Relaxed structures: Pm-3m RbHgF3(110) on I-42d CuInSe2(110)

3 cells of RbHgF3(110) on 2 of CuInSe2(110), with [1-11] along [1-10]; the film is strained by +4.7% and +4.3% in the plane and −5.3% along its normal. The learned potential PET-MAD placed the film on the substrate, for up to three pairs of terminations. DFT then relaxed up to 6 Å on each side of the interface, with the rest of the substrate held and the rest of the film rigid, and the same atoms of each slab alone.

The interface (22 Cu, 63 F, 21 Hg, 22 In, 21 Rb and 44 Se atoms), relaxed in r2SCAN+rVV10:
193
Lattice="4.7131 6.689 0 -9.4933 6.689 0 0 0 56" pbc="T T F"
Se -6.941 7.616 6.747
Se 0.162 7.616 6.747
Se -2.388 4.078 6.914
Se -4.778 10.767 6.914
In -9.012 6.515 7.618
In -1.908 6.515 7.618
Cu -6.826 9.763 7.635
Cu 0.277 9.763 7.635
Cu -6.184 6.815 8.856
Cu 0.919 6.815 8.856
Se -5.91 4.343 8.959
Se 1.193 4.343 8.959
In -1.187 3.265 9.061
In -3.577 9.954 9.061
Se -3.761 7.378 9.191
Se 3.342 7.378 9.191
Se -7.209 7.451 10.96
Se -0.106 7.451 10.96
In -4.744 3.377 11.083
In 2.359 3.377 11.083
Cu -2.399 6.683 11.067
Cu 4.705 6.683 11.067
Se -2.302 4.273 11.217
Se -4.692 10.962 11.217
Se -1.115 0.937 13.008
Se -3.506 7.626 13.008
Cu -1.195 3.345 13.131
In -5.942 6.689 13.131
In 1.161 6.689 13.131
Cu -3.585 10.034 13.131
Se 1.099 4.08 13.255
Se -1.291 10.769 13.255
Se -2.453 4.08 15.054
Se -4.843 10.769 15.054
In 0 0 15.177
Cu -4.747 3.344 15.177
Cu 2.357 3.344 15.177
In -2.39 6.689 15.177
Se -7.057 7.626 15.301
Se 0.046 7.626 15.301
Se -5.862 4.282 17.099
Se 1.241 4.282 17.099
In -1.195 3.345 17.223
Cu -5.942 6.689 17.223
Cu 1.161 6.689 17.223
In -3.585 10.034 17.223
Se -3.648 7.424 17.346
Se 3.455 7.424 17.346
Se -7.199 7.424 19.145
Se -0.096 7.424 19.145
Cu 0 0 19.268
In -4.747 3.344 19.268
In 2.357 3.344 19.268
Cu -2.39 6.689 19.268
Se -2.31 4.282 19.392
Se -4.701 10.971 19.392
Se -1.115 0.937 21.191
Se -3.506 7.626 21.191
Cu -1.195 3.345 21.314
In -5.942 6.689 21.314
In 1.161 6.689 21.314
Cu -3.585 10.034 21.314
Se 1.099 4.08 21.438
Se -1.291 10.769 21.438
Cu -4.582 3.347 23.237
Se -4.877 10.826 23.151
In -2.359 6.593 23.318
Cu -7.118 10.028 23.312
In -0.06 0.059 23.428
Se -2.31 4.012 23.372
Se -7.073 7.645 23.515
Se 0.035 7.651 23.477
Se -5.914 4.308 25.015
Se 1.299 4.417 25.158
In -3.612 10.036 25.267
Cu -5.871 6.68 25.382
Cu 1.042 6.785 25.512
Se -3.58 7.43 25.495
Se 3.368 7.478 25.612
In -1.006 3.382 25.77
Cu -2.027 6.605 27.132
In -0.191 10.027 27.12
Cu -9.311 6.583 27.172
In -7.139 9.989 27.278
Se -7.082 7.334 27.354
Se -4.676 10.909 27.392
F 0.224 3.026 27.622
Se -2.564 4.344 27.669
Se 0.079 7.486 27.678
F -1.388 10.704 28.636
F -0.507 0.418 29.171
F 2.27 4.09 29.187
Hg -6.402 6.617 29.65
Hg -1.755 6.705 29.729
Hg 2.425 6.421 29.972
F -4.073 6.817 30.225
Rb 0.055 3.035 30.294
Rb -4.211 9.705 30.384
Rb -4.256 3.671 30.565
F 0.521 5.951 30.669
F -1.657 8.506 31.317
F -2.272 1.826 31.448
F -2.025 5.105 31.396
F -6.54 5.287 31.412
F -6.703 8.376 31.407
F -5.892 11.78 31.618
Hg -6.669 10.092 32.891
Hg -1.896 3.409 32.993
Hg -1.947 10.087 32.957
F 0.465 3.158 33.09
Rb -8.886 6.8 33.093
Rb -4.345 6.776 33.087
F -4.203 9.79 33.133
F -4.348 3.441 33.234
Rb 0.381 7.042 33.173
F -1.912 1.69 34.48
F -6.658 5.035 34.48
F -1.923 5.035 34.48
F 2.813 5.035 34.48
F -6.67 8.379 34.48
F -1.934 8.379 34.48
Rb -4.285 3.362 35.996
Rb 0.45 3.362 35.996
F -9.032 6.707 35.996
Hg -6.664 6.707 35.996
F -4.296 6.707 35.996
Hg -1.928 6.707 35.996
F 0.439 6.707 35.996
Hg 2.807 6.707 35.996
Rb -4.307 10.052 35.996
F -1.912 1.69 37.512
F -6.658 5.035 37.512
F -1.923 5.035 37.512
F 2.813 5.035 37.512
F -6.67 8.379 37.512
F -1.934 8.379 37.512
F -4.285 3.362 39.029
Hg -1.917 3.362 39.029
F 0.45 3.362 39.029
Rb -9.032 6.707 39.029
Rb -4.296 6.707 39.029
Rb 0.439 6.707 39.029
Hg -6.675 10.052 39.029
F -4.307 10.052 39.029
Hg -1.94 10.052 39.029
F -1.912 1.69 40.545
F -6.658 5.035 40.545
F -1.923 5.035 40.545
F 2.813 5.035 40.545
F -6.67 8.379 40.545
F -1.934 8.379 40.545
Rb -4.285 3.362 42.061
Rb 0.45 3.362 42.061
F -9.032 6.707 42.061
Hg -6.664 6.707 42.061
F -4.296 6.707 42.061
Hg -1.928 6.707 42.061
F 0.439 6.707 42.061
Hg 2.807 6.707 42.061
Rb -4.307 10.052 42.061
F -1.912 1.69 43.577
F -6.658 5.035 43.577
F -1.923 5.035 43.577
F 2.813 5.035 43.577
F -6.67 8.379 43.577
F -1.934 8.379 43.577
Rb -9.026 7.003 44.927
Rb -4.29 7.003 44.927
Rb 0.445 7.003 44.927
F -4.272 3.438 45.023
F 0.464 3.438 45.023
F -4.294 10.127 45.023
Hg -1.904 3.453 45.136
Hg -6.661 10.142 45.136
Hg -1.926 10.142 45.136
F -1.899 1.641 46.36
F -6.657 8.33 46.36
F -1.921 8.33 46.36
F -1.917 4.614 47.262
F 2.818 4.614 47.262
F -1.94 11.303 47.262
F -9.027 6.598 47.657
F -4.291 6.598 47.657
F 0.444 6.598 47.657
Rb 0.46 2.785 48.013
Rb -4.298 9.474 48.013
Rb 0.437 9.474 48.013
Hg -6.659 6.551 48.086
Hg -1.923 6.551 48.086
Hg 2.812 6.55 48.086
F -1.901 1.593 49.206
F -6.659 8.282 49.206
F -1.923 8.282 49.206

The strained slab of Pm-3m RbHgF3(110) alone (63 F, 21 Hg and 21 Rb atoms), relaxed in r2SCAN+rVV10:
105
Lattice="4.7131 6.689 0 -9.4933 6.689 0 0 0 33.6" pbc="T T F"
F -6.657 5.128 6.642
F -1.922 5.131 6.644
F 2.813 5.135 6.641
Rb -4.289 3.922 7.829
Rb 0.449 3.934 7.828
Hg -6.661 6.847 7.775
Hg -1.925 6.85 7.776
Hg 2.812 6.854 7.777
Rb -4.311 10.615 7.825
F -9.028 6.795 8.191
F -4.294 6.792 8.192
F 0.444 6.811 8.191
F -1.903 2.109 8.605
F -6.666 8.792 8.604
F -1.936 8.794 8.605
F -6.666 5.091 9.478
F -1.909 5.096 9.479
F 2.811 5.092 9.476
Hg -1.916 3.276 10.703
Hg -6.674 9.963 10.702
Hg -1.938 9.963 10.703
F -4.283 3.323 10.804
F 0.453 3.318 10.809
F -4.308 9.997 10.809
Rb -9.026 6.386 10.906
Rb -4.292 6.403 10.907
Rb 0.445 6.385 10.905
F -1.909 1.688 12.254
F -6.656 5.033 12.254
F -1.921 5.033 12.254
F 2.815 5.033 12.254
F -6.667 8.377 12.254
F -1.932 8.377 12.254
Rb -4.283 3.361 13.77
Rb 0.453 3.361 13.77
F -9.029 6.705 13.77
Hg -6.662 6.705 13.77
F -4.294 6.705 13.77
Hg -1.926 6.705 13.77
F 0.442 6.705 13.77
Hg 2.809 6.705 13.77
Rb -4.305 10.05 13.77
F -1.909 1.688 15.287
F -6.656 5.033 15.287
F -1.921 5.033 15.287
F 2.815 5.033 15.287
F -6.667 8.377 15.287
F -1.932 8.377 15.287
F -4.283 3.361 16.803
Hg -1.915 3.361 16.803
F 0.453 3.361 16.803
Rb -9.029 6.705 16.803
Rb -4.294 6.705 16.803
Rb 0.442 6.705 16.803
Hg -6.673 10.05 16.803
F -4.305 10.05 16.803
Hg -1.937 10.05 16.803
F -1.909 1.688 18.319
F -6.656 5.033 18.319
F -1.921 5.033 18.319
F 2.815 5.033 18.319
F -6.667 8.377 18.319
F -1.932 8.377 18.319
Rb -4.283 3.361 19.835
Rb 0.453 3.361 19.835
F -9.029 6.705 19.835
Hg -6.662 6.705 19.835
F -4.294 6.705 19.835
Hg -1.926 6.705 19.835
F 0.442 6.705 19.835
Hg 2.809 6.705 19.835
Rb -4.305 10.05 19.835
F -1.909 1.688 21.351
F -6.656 5.033 21.351
F -1.921 5.033 21.351
F 2.815 5.033 21.351
F -6.667 8.377 21.351
F -1.932 8.377 21.351
Rb -9.024 7.001 22.701
Rb -4.288 7.001 22.701
Rb 0.448 7.001 22.701
F -4.269 3.436 22.797
F 0.466 3.436 22.797
F -4.292 10.125 22.797
Hg -1.901 3.452 22.91
Hg -6.659 10.141 22.91
Hg -1.924 10.141 22.91
F -1.896 1.639 24.134
F -6.654 8.328 24.134
F -1.919 8.328 24.134
F -1.915 4.612 25.036
F 2.82 4.612 25.036
F -1.937 11.301 25.036
F -9.024 6.596 25.431
F -4.289 6.596 25.431
F 0.447 6.596 25.431
Rb 0.462 2.783 25.787
Rb -4.296 9.472 25.787
Rb 0.44 9.472 25.787
Hg -6.656 6.549 25.861
Hg -1.921 6.549 25.861
Hg 2.815 6.549 25.861
F -1.899 1.591 26.98
F -6.656 8.28 26.98
F -1.921 8.28 26.98
